Relaxed structures from a DFT study of interstitial H near the interface of Al2O3 on GaN(0001)

They can include metastable forms and reference structures, such as a clean host or a free molecule. Learned potentials proposed many of the starting structures, and made any amorphous part.

A periodic cell (Al52Ga75H5N75O79, charge -1), relaxed in HSE06:
286
Lattice="11.4785 0 0 -0.4415 11.47 0 -0.3313 -0.3754 23.6772" pbc="T T T"
N 2.559 4.013 0.046
N 8.768 2.463 0.126
N 10.976 4.79 0.119
N 7.888 5.506 0.064
N 0.815 10.077 0.072
N 6.562 0.174 0.244
N 0.361 1.688 0.192
N 4.782 6.279 0.218
N 6.99 8.56 0.164
N 3.921 9.36 0.216
N 1.707 7.063 0.264
N 10.071 7.826 0.289
N 9.177 10.892 0.288
Ga 5.184 1.489 0.672
Ga 2.187 2.21 0.669
Ga 7.378 3.745 0.673
Ga 4.326 4.474 0.746
Ga 2.568 10.639 0.739
Ga 8.322 0.735 0.849
Ga 10.504 3.017 0.765
Ga 1.252 5.236 0.779
Ga 9.605 6.001 0.801
Ga 6.588 6.758 0.789
Ga 3.497 7.574 0.839
Ga 0.361 8.348 0.845
Ga 5.69 9.83 0.83
Ga 10.988 11.341 0.796
Ga 8.713 9.084 0.879
N 5.2 1.447 2.667
N 2.127 2.209 2.658
N 10.517 2.977 2.721
N 7.41 3.734 2.68
N 4.319 4.494 2.717
N 1.243 5.264 2.734
N 6.548 6.793 2.749
N 2.555 10.63 2.711
N 10.967 11.379 2.742
N 8.302 0.695 2.779
N 9.628 6.018 2.758
N 3.448 7.567 2.774
N 0.366 8.329 2.779
N 8.739 9.094 2.807
N 5.663 9.858 2.77
Ga 3.443 0.945 3.333
Ga 0.37 1.703 3.347
Ga 5.652 3.221 3.328
Ga 6.52 0.19 3.364
Ga 8.74 2.489 3.364
Ga 2.56 3.979 3.351
Ga 10.959 4.753 3.38
Ga 7.856 5.502 3.361
Ga 4.777 6.276 3.357
Ga 1.684 7.041 3.394
Ga 10.07 7.804 3.39
Ga 6.972 8.574 3.407
Ga 3.881 9.363 3.371
Ga 0.809 10.115 3.395
Ga 9.192 10.887 3.393
N 6.52 0.185 5.315
N 3.426 0.941 5.296
N 0.351 1.695 5.309
N 8.742 2.472 5.324
N 5.645 3.228 5.291
N 2.542 3.986 5.314
N 10.947 4.751 5.337
N 7.853 5.519 5.315
N 4.763 6.292 5.314
N 1.668 7.041 5.343
N 10.065 7.808 5.34
N 3.87 9.358 5.324
N 0.788 10.106 5.341
N 9.187 10.881 5.343
N 6.97 8.59 5.35
Ga 5.188 1.452 5.94
Ga 7.407 3.74 5.947
Ga 4.315 4.502 5.92
Ga 3.435 7.568 5.95
Ga -0.085 -0.082 5.979
Ga 8.29 0.683 5.954
Ga 2.105 2.204 5.965
Ga 10.511 2.965 5.969
Ga 1.227 5.261 5.984
Ga 9.614 6.025 5.963
Ga 6.532 6.797 5.95
Ga 0.347 8.32 5.98
Ga 8.748 9.091 5.971
Ga 5.637 9.873 5.955
Ga 2.548 10.632 5.964
N -0.082 -0.096 7.934
N 8.283 0.669 7.907
N 5.167 1.456 7.887
N 2.087 2.204 7.926
N 10.508 2.954 7.929
N 7.402 3.744 7.897
N 4.302 4.515 7.863
N 9.601 6.023 7.912
N 6.532 6.815 7.896
N 3.42 7.574 7.901
N 0.339 8.31 7.931
N 8.758 9.085 7.919
N 5.626 9.884 7.902
N 2.53 10.63 7.91
N 1.208 5.263 7.954
Ga 6.499 0.206 8.549
Ga 8.724 2.455 8.526
Ga 5.619 3.24 8.499
Ga 2.561 3.984 8.535
Ga 4.759 6.298 8.492
Ga 6.969 8.619 8.513
Ga 3.857 9.366 8.533
Ga 3.414 0.934 8.568
Ga 0.336 1.669 8.612
Ga 10.896 4.749 8.572
Ga 7.837 5.531 8.554
Ga 1.667 7.059 8.574
Ga 10.061 7.787 8.586
Ga 0.785 10.081 8.592
Ga 9.185 10.876 8.56
N 5.6 3.267 10.422
N 4.766 6.317 10.417
N 6.969 8.673 10.444
N 6.46 0.256 10.497
N 3.379 0.931 10.517
N 8.71 2.459 10.459
N 2.578 3.986 10.49
N 10.857 4.745 10.541
N 7.802 5.538 10.515
N 10.059 7.751 10.54
N 3.84 9.379 10.472
N 0.794 10.015 10.545
N 9.197 10.876 10.5
N 0.316 1.633 10.603
N 1.681 7.035 10.557
Ga 7.362 3.725 11.037
Ga 1.202 5.223 11.002
Ga 8.264 0.67 11.144
Ga 10.443 2.929 11.126
Ga 4.346 4.559 11.09
Ga 6.498 6.875 11.065
Ga 3.474 7.591 11.08
Ga 8.756 9.104 11.091
Ga 5.612 9.93 11.066
Ga 5.118 1.536 11.164
Ga 2.097 2.218 11.168
Ga 2.52 10.618 11.187
Ga 9.521 6.018 11.284
Ga 0.325 8.246 11.266
Ga -0.53 11.257 11.256
H 8.316 0.6 12.675
O 1.055 5.041 12.828
O 6.575 7.382 12.827
O 4.724 1.984 12.92
O 7.243 3.393 12.852
O 3.866 7.524 12.878
O 9.049 8.935 12.914
O 5.306 10.001 12.882
O 1.806 2.479 12.986
O 10.319 3.033 13.042
O 4.666 4.775 12.959
O -0.261 10.619 13.012
O 9.025 6.117 13.148
O 2.519 10.844 13.066
O 0.21 7.846 13.176
Al 0.452 3.582 13.748
Al 8.132 7.647 13.673
Al 5.536 3.318 13.769
Al 5.292 8.379 13.806
Al 8.638 2.92 13.868
Al 3.976 6.11 13.934
Al 4.104 10.862 13.945
Al 0.789 6.361 13.96
Al 10.543 9.191 14.063
Al 1.047 11.194 14.243
Al 2.809 2.405 14.471
O 8.517 1.313 14.659
O 0.21 0.905 14.834
O -0.313 5.202 14.84
O 2.384 6.238 14.774
O 6.957 8.603 14.849
O 5.391 0.501 15.009
Al 9.333 5.721 14.957
O 5.072 6.877 15.042
O 4.224 9.4 14.968
O 4.094 3.508 15.077
O 9.646 7.617 15.113
Al 10.011 0.509 15.237
O 2.919 0.764 15.184
O 6.627 2.977 15.199
O 8.933 4.003 15.174
O 0.651 9.742 15.247
O 9.393 10.243 15.176
O 1.321 3.158 15.283
Al 6.911 1.165 15.551
O 7.497 5.931 15.67
Al 7.942 9.625 15.94
Al 6.485 7.316 16.122
Al 7.421 4.205 16.295
Al 0.511 1.91 16.395
Al 4.369 0.87 16.548
Al 2.357 6.523 16.535
O 7.16 11.074 16.485
O 10.225 1.418 16.716
Al -0.163 4.959 16.665
Al 4.027 9.151 16.658
Al 4.248 3.903 16.823
O 2.492 8.274 16.838
O 9.72 5.778 16.932
Al 0.962 9.302 16.923
O 0.716 6.385 16.965
Al 9.64 7.581 17.059
O 7.976 8.264 17.079
H 1.316 0.765 17.216
O 6.061 1.437 17.18
O 5.304 8.059 17.337
O 5.882 4.46 17.376
O 3.262 5.297 17.403
O 3.94 10.741 17.445
O 3.651 2.337 17.459
O 0.014 3.399 17.475
O 10.779 8.914 17.451
O 8.484 3.791 17.754
Al 7.082 0.349 18.016
Al 9.543 2.422 17.976
O 1.539 9.942 18.548
O 8.462 1.112 18.674
Al 9.106 5.293 18.699
O 9.722 7.159 18.964
Al 5.092 7.697 19.061
Al 10.315 9.358 19.128
Al 5.916 4.633 19.188
O 5.914 10.759 19.215
Al 3.242 2.368 19.269
Al 1.513 0.047 19.401
O 1.486 1.775 19.41
Al 0.426 3.248 19.425
O 2.213 3.925 19.446
O 10.775 4.901 19.402
Al 2.962 5.47 19.386
O 4.702 6.032 19.424
O 1.695 6.734 19.442
O 3.745 8.807 19.416
O 8.706 10.097 19.387
Al 4.112 10.621 19.355
O -0.643 11.068 19.351
O 10.397 2.236 19.512
O 3.512 0.541 19.662
Al 9.817 0.524 19.679
O 4.885 3.285 19.738
O 7.56 5.182 19.71
Al 1.929 8.502 19.67
Al -0.168 6.624 19.761
O 6.509 8.107 19.946
Al 7.129 9.695 19.874
O 0.1 8.508 20.099
O 1.189 11.107 21.232
O 9.307 0.624 21.422
O 6.762 2.092 21.389
O 0.536 3.591 21.353
O 3.062 5.25 21.377
O 4.037 10.576 21.378
O 3.433 2.311 21.495
O 10.791 6.304 21.522
O 2.053 8.611 21.499
Al 5.286 2.969 21.568
O 8.972 3.87 21.609
O 5.837 4.802 21.593
O 7.256 9.762 21.644
Al 3.222 0.435 21.65
Al 7.624 5.138 21.653
O 8.038 6.926 21.732
Al 2.254 3.702 21.786
O 4.862 7.652 21.773
O 10.047 9.254 21.784
Al 0.494 9.547 21.81
Al 8.377 2.145 21.912
Al 10.628 4.513 21.89
Al 6.652 8.076 21.896
Al 4.516 5.917 22.04
Al 3.674 8.984 22.038
Al 9.656 7.512 22.133
Al 8.783 10.472 22.143
H 0.008 1.3 22.85
H 6.256 -0.238 22.901
H 1.392 6.721 22.923
N 3.127 0.523 23.645
N 5.282 2.872 23.665

A periodic cell (Al52Ga75H5N75O79, charge -1), relaxed in HSE06:
286
Lattice="11.4785 0 0 -0.4415 11.47 0 -0.3313 -0.3754 23.6772" pbc="T T T"
N 8.751 2.457 0.121
N 2.539 4.01 0.079
N 10.972 4.779 0.08
N 7.877 5.5 0.052
N 0.798 10.095 0.054
N 6.547 0.176 0.242
N 0.347 1.689 0.198
N 4.765 6.272 0.189
N 6.98 8.554 0.158
N 3.917 9.372 0.191
N 1.697 7.068 0.257
N 10.065 7.827 0.28
N 9.16 10.888 0.288
Ga 5.17 1.49 0.68
Ga 2.166 2.203 0.7
Ga 7.368 3.741 0.673
Ga 2.554 10.634 0.739
Ga 10.49 3.018 0.754
Ga 4.318 4.476 0.753
Ga 1.228 5.245 0.78
Ga 9.604 5.995 0.778
Ga 6.574 6.752 0.776
Ga 3.493 7.58 0.818
Ga 0.354 8.361 0.83
Ga 5.682 9.829 0.823
Ga 10.97 11.343 0.797
Ga 8.31 0.734 0.852
Ga 8.704 9.077 0.876
N 5.193 1.449 2.673
N 2.119 2.21 2.676
N 10.51 2.98 2.716
N 7.403 3.734 2.68
N 4.313 4.497 2.72
N 1.233 5.269 2.733
N 9.625 6.018 2.741
N 6.54 6.793 2.738
N 2.548 10.63 2.71
N 10.959 11.382 2.744
N 8.295 0.697 2.782
N 3.444 7.57 2.759
N 0.361 8.336 2.769
N 8.734 9.093 2.805
N 5.657 9.861 2.764
Ga 3.437 0.944 3.342
Ga 5.646 3.223 3.333
Ga 6.514 0.191 3.368
Ga 0.359 1.706 3.355
Ga 8.736 2.491 3.365
Ga 2.552 3.985 3.356
Ga 10.95 4.755 3.38
Ga 7.853 5.505 3.353
Ga 4.77 6.28 3.356
Ga 1.679 7.048 3.387
Ga 10.067 7.804 3.383
Ga 6.965 8.574 3.402
Ga 3.876 9.365 3.369
Ga 0.802 10.119 3.398
Ga 9.186 10.887 3.395
N 6.519 0.188 5.319
N 3.426 0.944 5.304
N 0.349 1.7 5.317
N 8.744 2.477 5.325
N 5.645 3.231 5.297
N 2.541 3.99 5.318
N 10.946 4.755 5.337
N 7.853 5.523 5.309
N 4.761 6.297 5.313
N 1.667 7.046 5.339
N 10.065 7.811 5.336
N 6.968 8.594 5.346
N 3.869 9.363 5.323
N 0.787 10.112 5.345
N 9.187 10.887 5.345
Ga 7.409 3.745 5.948
Ga 4.314 4.507 5.926
Ga 6.533 6.8 5.948
Ga 11.393 -0.077 5.99
Ga 8.29 0.688 5.958
Ga 5.187 1.455 5.95
Ga 2.105 2.209 5.973
Ga 10.511 2.97 5.978
Ga 1.226 5.266 5.987
Ga 9.614 6.028 5.963
Ga 3.434 7.573 5.95
Ga 0.347 8.326 5.982
Ga 8.748 9.096 5.969
Ga 5.636 9.876 5.958
Ga 2.547 10.636 5.973
N -0.077 -0.085 7.946
N 8.288 0.679 7.911
N 5.171 1.46 7.898
N 2.094 2.21 7.934
N 10.517 2.962 7.939
N 7.411 3.749 7.897
N 4.307 4.52 7.87
N 9.607 6.027 7.913
N 6.538 6.82 7.893
N 3.424 7.582 7.9
N 0.345 8.318 7.935
N 8.761 9.097 7.917
N 5.628 9.889 7.906
N 2.533 10.639 7.921
N 1.214 5.266 7.958
Ga 8.733 2.463 8.536
Ga 5.63 3.247 8.503
Ga 4.765 6.307 8.491
Ga 6.975 8.624 8.513
Ga 3.859 9.371 8.543
Ga 6.507 0.21 8.556
Ga 3.417 0.942 8.588
Ga 0.347 1.681 8.631
Ga 2.566 3.987 8.55
Ga 10.903 4.758 8.584
Ga 7.842 5.536 8.557
Ga 1.674 7.061 8.575
Ga 10.062 7.795 8.58
Ga 0.789 10.09 8.606
Ga 9.188 10.886 8.569
N 5.623 3.275 10.424
N 4.776 6.33 10.413
N 6.981 8.678 10.442
N 6.479 0.257 10.504
N 3.387 0.943 10.542
N 8.731 2.47 10.47
N 2.591 3.988 10.51
N 7.81 5.545 10.516
N 10.06 7.763 10.528
N 3.842 9.386 10.483
N 9.203 10.894 10.511
N 0.339 1.653 10.625
N 10.87 4.758 10.558
N 1.691 7.036 10.553
N 0.798 10.028 10.563
Ga 1.216 5.228 11.023
Ga 10.463 2.943 11.148
Ga 7.382 3.733 11.051
Ga 4.366 4.57 11.086
Ga 6.507 6.88 11.068
Ga 3.481 7.593 11.091
Ga 8.766 9.117 11.092
Ga 5.623 9.928 11.063
Ga 8.275 0.686 11.161
Ga 5.141 1.54 11.165
Ga 2.114 2.231 11.228
Ga 0.329 8.246 11.243
Ga 2.526 10.629 11.212
Ga 9.527 6.035 11.284
Ga -0.523 11.283 11.272
H 8.328 0.663 12.702
O 6.583 7.396 12.826
O 4.794 1.975 12.918
O 7.293 3.396 12.871
O 4.714 4.795 12.936
O 1.098 5.041 12.855
O 3.857 7.501 12.891
O 9.066 8.959 12.915
O 5.318 9.979 12.879
O -0.279 10.719 13.041
O 1.815 2.497 13.066
O 10.36 3.028 13.073
O 9.021 6.136 13.139
O 0.198 7.839 13.123
O 2.537 10.867 13.1
Al 5.567 3.33 13.75
Al 8.139 7.675 13.671
Al 0.467 3.603 13.819
Al 5.289 8.359 13.812
Al 8.688 2.906 13.885
Al 0.805 6.395 13.944
Al 4.143 10.851 13.938
Al 3.967 6.082 13.956
Al 10.573 9.207 14.068
Al 1.056 11.174 14.284
Al 2.774 2.448 14.579
O 8.604 1.341 14.769
O -0.312 5.233 14.823
O 2.369 6.271 14.815
Al 9.313 5.742 14.94
O 6.96 8.609 14.857
O 5.45 0.478 14.999
O 0.31 0.885 15.038
O 4.077 3.62 15.023
O 5.077 6.864 15.045
O 4.231 9.395 14.972
O 9.65 7.619 15.107
O 0.63 9.628 15.134
O 6.619 2.976 15.215
O 8.953 4.014 15.181
O 9.403 10.243 15.197
O 2.956 0.805 15.252
Al 10.088 0.493 15.359
O 1.303 3.167 15.415
Al 6.955 1.163 15.58
O 7.495 5.93 15.647
Al 7.95 9.624 15.954
Al 6.489 7.316 16.125
Al 7.436 4.212 16.29
Al 4.422 0.854 16.503
O 7.183 11.07 16.53
Al -0.205 4.964 16.619
Al 2.306 6.577 16.581
Al 0.586 1.863 16.67
Al 3.998 9.139 16.659
Al 4.287 3.999 16.755
O 10.315 1.277 16.912
O 9.696 5.792 16.932
O 2.436 8.332 16.865
Al 0.939 9.574 16.928
H 1.308 -0.24 16.993
Al 9.672 7.6 17.047
O 0.7 6.319 17.067
O 7.986 8.252 17.08
O 6.077 1.424 17.188
O 3.74 2.394 17.323
O 5.287 8.046 17.34
O 5.897 4.51 17.371
O 3.247 5.317 17.421
O 3.915 10.746 17.439
O -0.172 3.441 17.476
O 10.801 8.932 17.472
O 8.47 3.78 17.761
Al 9.545 2.423 18.012
Al 7.072 0.341 18.056
O 1.35 1.66 18.451
O 8.429 1.144 18.732
Al 9.089 5.305 18.691
O 1.651 9.903 18.736
O 9.72 7.155 18.969
Al 3.312 2.378 19.051
Al 5.086 7.671 19.066
Al 10.286 9.317 19.144
Al 5.912 4.631 19.193
O 5.84 10.76 19.229
Al 1.499 0.036 19.276
Al 0.372 3.272 19.323
Al 3.98 10.617 19.332
O 2.178 3.771 19.378
Al 2.943 5.378 19.385
O 4.683 6.005 19.449
O 8.668 10.097 19.381
O -0.652 11.027 19.381
O 10.437 2.191 19.548
O 10.736 4.875 19.468
O 1.694 6.661 19.509
O 3.76 8.76 19.474
O 3.382 0.642 19.602
Al 9.8 0.486 19.676
O 4.851 3.271 19.698
O 7.553 5.182 19.709
Al 1.931 8.438 19.712
Al -0.175 6.614 19.77
O 6.508 8.091 19.943
Al 7.078 9.702 19.872
O 0.083 8.468 20.113
O 1.555 -0.229 21.21
O 0.559 3.519 21.306
O 3.06 5.16 21.341
O 3.937 10.623 21.318
O 9.281 0.61 21.421
O 6.729 2.077 21.383
O 3.421 2.3 21.549
O 10.791 6.286 21.532
O 2.02 8.656 21.522
Al 5.255 2.952 21.571
O 8.956 3.844 21.594
O 5.825 4.776 21.567
O 7.218 9.761 21.645
Al 3.16 0.47 21.686
Al 7.619 5.126 21.651
O 8.035 6.917 21.731
Al 10.631 4.477 21.823
O 4.844 7.646 21.772
O 10.021 9.261 21.765
Al 0.468 9.613 21.776
Al 8.349 2.127 21.904
Al 2.245 3.654 21.852
Al 6.643 8.063 21.889
Al 4.499 5.9 22.002
Al 3.663 9.005 22.003
Al 9.659 7.507 22.122
Al 8.751 10.464 22.143
H 6.253 -0.224 22.9
H 0.008 1.293 22.855
H 1.363 6.728 22.916
N 3.106 0.524 23.666
N 5.269 2.871 23.671

A periodic cell (Al52Ga75H4N75O79), relaxed in r2SCAN:
285
Lattice="11.4785 0 0 -0.4415 11.47 0 -0.3313 -0.3754 23.6772" pbc="T T T"
N 7.849 5.492 0.038
N 0.784 10.08 0.029
N 8.729 2.446 0.104
N 2.521 3.995 0.093
N 10.94 4.784 0.091
N 6.952 8.544 0.146
N 6.53 0.165 0.228
N 0.327 1.68 0.184
N 4.739 6.256 0.163
N 1.675 7.056 0.248
N 3.896 9.356 0.186
N 10.032 7.827 0.295
N 9.142 10.874 0.291
Ga 5.15 1.478 0.667
Ga 2.15 2.183 0.698
Ga 10.466 3.011 0.745
Ga 7.347 3.731 0.663
Ga 2.534 10.618 0.736
Ga 8.291 0.726 0.847
Ga 4.307 4.461 0.751
Ga 1.205 5.235 0.784
Ga 9.569 5.992 0.788
Ga 6.546 6.74 0.766
Ga 3.472 7.563 0.81
Ga 0.332 8.35 0.826
Ga 5.661 9.82 0.82
Ga 10.956 11.33 0.788
Ga 8.671 9.071 0.887
N 5.176 1.439 2.662
N 2.104 2.197 2.671
N 10.494 2.971 2.707
N 7.387 3.725 2.671
N 4.3 4.488 2.715
N 1.217 5.261 2.733
N 9.604 6.011 2.746
N 6.521 6.785 2.73
N 2.531 10.62 2.705
N 10.945 11.372 2.734
N 8.278 0.69 2.776
N 3.428 7.56 2.751
N 0.345 8.329 2.764
N 8.712 9.087 2.81
N 5.64 9.853 2.759
Ga 3.424 0.933 3.337
Ga 0.343 1.697 3.348
Ga 5.633 3.212 3.327
Ga 2.538 3.975 3.35
Ga 6.498 0.184 3.362
Ga 8.72 2.484 3.36
Ga 10.933 4.746 3.375
Ga 7.832 5.496 3.35
Ga 4.754 6.271 3.353
Ga 1.663 7.04 3.383
Ga 10.05 7.798 3.38
Ga 6.945 8.566 3.401
Ga 3.86 9.355 3.363
Ga 0.787 10.111 3.395
Ga 9.17 10.882 3.39
N 6.507 0.183 5.316
N 3.416 0.937 5.302
N 0.338 1.694 5.311
N 8.732 2.47 5.322
N 5.634 3.223 5.293
N 2.531 3.984 5.315
N 10.935 4.748 5.333
N 7.84 5.516 5.307
N 4.75 6.29 5.309
N 1.655 7.042 5.335
N 10.054 7.807 5.334
N 6.956 8.589 5.345
N 3.857 9.358 5.319
N 0.776 10.107 5.342
N 9.176 10.882 5.342
Ga 5.177 1.448 5.946
Ga 7.398 3.738 5.943
Ga 4.306 4.5 5.919
Ga 6.522 6.795 5.941
Ga 3.422 7.568 5.942
Ga 11.382 -0.082 5.983
Ga 8.279 0.681 5.955
Ga 2.094 2.202 5.965
Ga 10.5 2.964 5.97
Ga 1.216 5.26 5.978
Ga 9.603 6.024 5.954
Ga 0.336 8.321 5.978
Ga 8.738 9.092 5.964
Ga 5.625 9.871 5.953
Ga 2.536 10.63 5.969
N -0.084 -0.088 7.943
N 8.28 0.671 7.913
N 5.165 1.455 7.902
N 2.087 2.205 7.933
N 10.51 2.957 7.936
N 7.405 3.742 7.898
N 4.306 4.515 7.869
N 9.601 6.025 7.906
N 6.533 6.818 7.886
N 3.418 7.579 7.894
N 0.34 8.318 7.934
N 8.758 9.095 7.916
N 5.622 9.886 7.904
N 2.525 10.636 7.924
N 1.21 5.264 7.954
Ga 8.729 2.454 8.529
Ga 5.628 3.242 8.499
Ga 2.563 3.985 8.534
Ga 7.837 5.535 8.542
Ga 4.761 6.308 8.478
Ga 6.971 8.621 8.504
Ga 3.855 9.366 8.534
Ga 6.501 0.204 8.554
Ga 3.41 0.939 8.577
Ga 0.339 1.676 8.618
Ga 10.896 4.756 8.571
Ga 1.669 7.061 8.566
Ga 10.057 7.792 8.574
Ga 0.78 10.09 8.603
Ga 9.185 10.884 8.569
N 5.626 3.264 10.439
N 4.776 6.334 10.401
N 6.984 8.676 10.436
N 6.469 0.255 10.518
N 8.732 2.456 10.468
N 2.597 3.985 10.503
N 10.868 4.758 10.548
N 7.809 5.542 10.502
N 10.063 7.763 10.527
N 3.846 9.383 10.478
N 9.209 10.899 10.518
N 3.383 0.947 10.551
N 0.335 1.65 10.625
N 1.69 7.041 10.55
N 0.793 10.037 10.569
Ga 7.399 3.734 11.029
Ga 1.216 5.23 10.997
Ga 5.131 1.535 11.132
Ga 10.463 2.946 11.13
Ga 4.373 4.58 11.064
Ga 6.51 6.877 11.059
Ga 3.481 7.593 11.085
Ga 8.768 9.119 11.08
Ga 5.626 9.916 11.065
Ga 8.275 0.677 11.173
Ga 2.09 2.239 11.194
Ga 0.332 8.254 11.234
Ga 2.531 10.617 11.196
Ga 9.524 6.034 11.274
Ga -0.521 11.284 11.295
H 8.293 0.623 12.705
O 1.152 5.025 12.828
O 6.593 7.393 12.817
O 4.738 2.07 12.949
O 7.344 3.39 12.862
O 4.791 4.819 12.907
O 3.865 7.503 12.886
O 9.077 8.989 12.907
O 5.337 9.949 12.885
O 1.88 2.459 13.106
O 10.411 3.008 13.052
O 8.996 6.145 13.11
O 0.24 7.906 13.139
O -0.243 10.754 13.094
O 2.582 10.871 13.078
Al 5.699 3.428 13.747
Al 8.151 7.69 13.656
Al 0.522 3.592 13.791
Al 5.315 8.331 13.812
Al 8.76 2.903 13.884
Al 3.993 6.071 13.928
Al 0.839 6.41 13.894
Al 4.169 10.778 13.965
Al 3.328 2.2 14.108
Al 10.572 9.228 14.054
Al 1.131 11.207 14.309
O 8.672 1.321 14.728
O -0.365 5.409 14.719
O 2.404 6.208 14.772
O 5.528 0.462 14.942
Al 9.334 5.754 14.91
O 6.968 8.603 14.858
O 4.147 3.572 14.967
O 5.101 6.829 15.038
O 4.237 9.347 14.994
O 9.602 7.653 15.088
O 3.079 0.759 15.156
O 0.425 0.854 15.164
O 6.693 2.966 15.207
O 9.026 4.005 15.186
O 0.738 9.692 15.233
O 9.464 10.244 15.211
Al 10.154 0.498 15.366
O 0.868 3.408 15.524
Al 7.035 1.138 15.558
O 7.521 5.904 15.636
Al 7.996 9.597 15.949
Al 6.51 7.288 16.128
Al 7.497 4.195 16.307
Al 4.496 0.818 16.487
Al -0.117 4.796 16.45
Al 2.35 6.407 16.543
O 7.259 11.06 16.528
Al 0.549 1.981 16.666
Al 4.346 3.921 16.707
Al 4.025 9.087 16.685
O 10.297 1.341 16.887
O 9.743 5.751 16.933
O 2.509 8.157 16.856
Al 0.983 9.17 16.89
O 0.735 6.199 17.002
Al 9.646 7.531 17.02
O 7.985 8.224 17.087
O 6.146 1.396 17.161
O 3.816 2.334 17.27
O 5.927 4.484 17.349
O 5.31 8.005 17.343
O 3.267 5.176 17.412
O 10.797 8.843 17.412
O 3.948 10.72 17.425
O -0.213 3.464 17.668
O 8.485 3.761 17.792
Al 7.158 0.345 18.055
O 1.498 1.378 18.103
Al 9.608 2.442 18.07
O 1.562 9.868 18.477
Al 9.078 5.31 18.674
O 8.483 1.164 18.772
Al 3.27 2.305 18.947
O 9.719 7.182 18.978
Al 5.062 7.647 19.065
Al 10.261 9.262 19.092
Al 1.506 -0.023 19.213
Al 5.889 4.615 19.175
O 5.891 10.773 19.218
O 2.098 3.655 19.334
O 8.667 10.077 19.337
Al 4.073 10.639 19.341
O -0.647 10.979 19.295
Al 2.919 5.285 19.368
O 4.642 5.986 19.429
O 3.736 8.795 19.391
Al 0.269 3.428 19.457
O 1.682 6.624 19.48
O 3.384 0.595 19.592
O 10.551 2.122 19.605
O 10.644 4.909 19.606
Al 1.933 8.429 19.642
Al 9.838 0.451 19.692
O 4.786 3.26 19.658
O 7.527 5.194 19.688
Al -0.189 6.636 19.812
O 6.486 8.075 19.934
Al 7.093 9.67 19.858
O 0.109 8.489 20.065
O 1.563 -0.281 21.134
O 6.708 2.057 21.343
O 0.54 3.591 21.347
O 3.039 5.104 21.302
O 3.967 10.605 21.31
O 9.283 0.587 21.422
Al 5.224 2.927 21.54
O 5.798 4.753 21.533
O 2.031 8.651 21.462
O 3.398 2.27 21.556
O 8.931 3.839 21.588
Al 7.591 5.117 21.63
O 10.811 6.347 21.581
O 7.22 9.74 21.63
Al 3.157 0.445 21.667
O 8.018 6.907 21.72
O 4.814 7.629 21.737
O 10.014 9.253 21.738
Al 0.46 9.582 21.751
Al 8.329 2.111 21.886
Al 2.233 3.623 21.886
Al 10.589 4.528 21.852
Al 6.621 8.05 21.882
Al 4.468 5.878 21.973
Al 3.654 8.993 22.01
Al 9.624 7.519 22.145
Al 8.741 10.45 22.152
H -0.019 1.286 22.839
H 6.237 -0.236 22.884
H 1.332 6.709 22.905
N 3.084 0.5 23.647
N 5.25 2.857 23.651
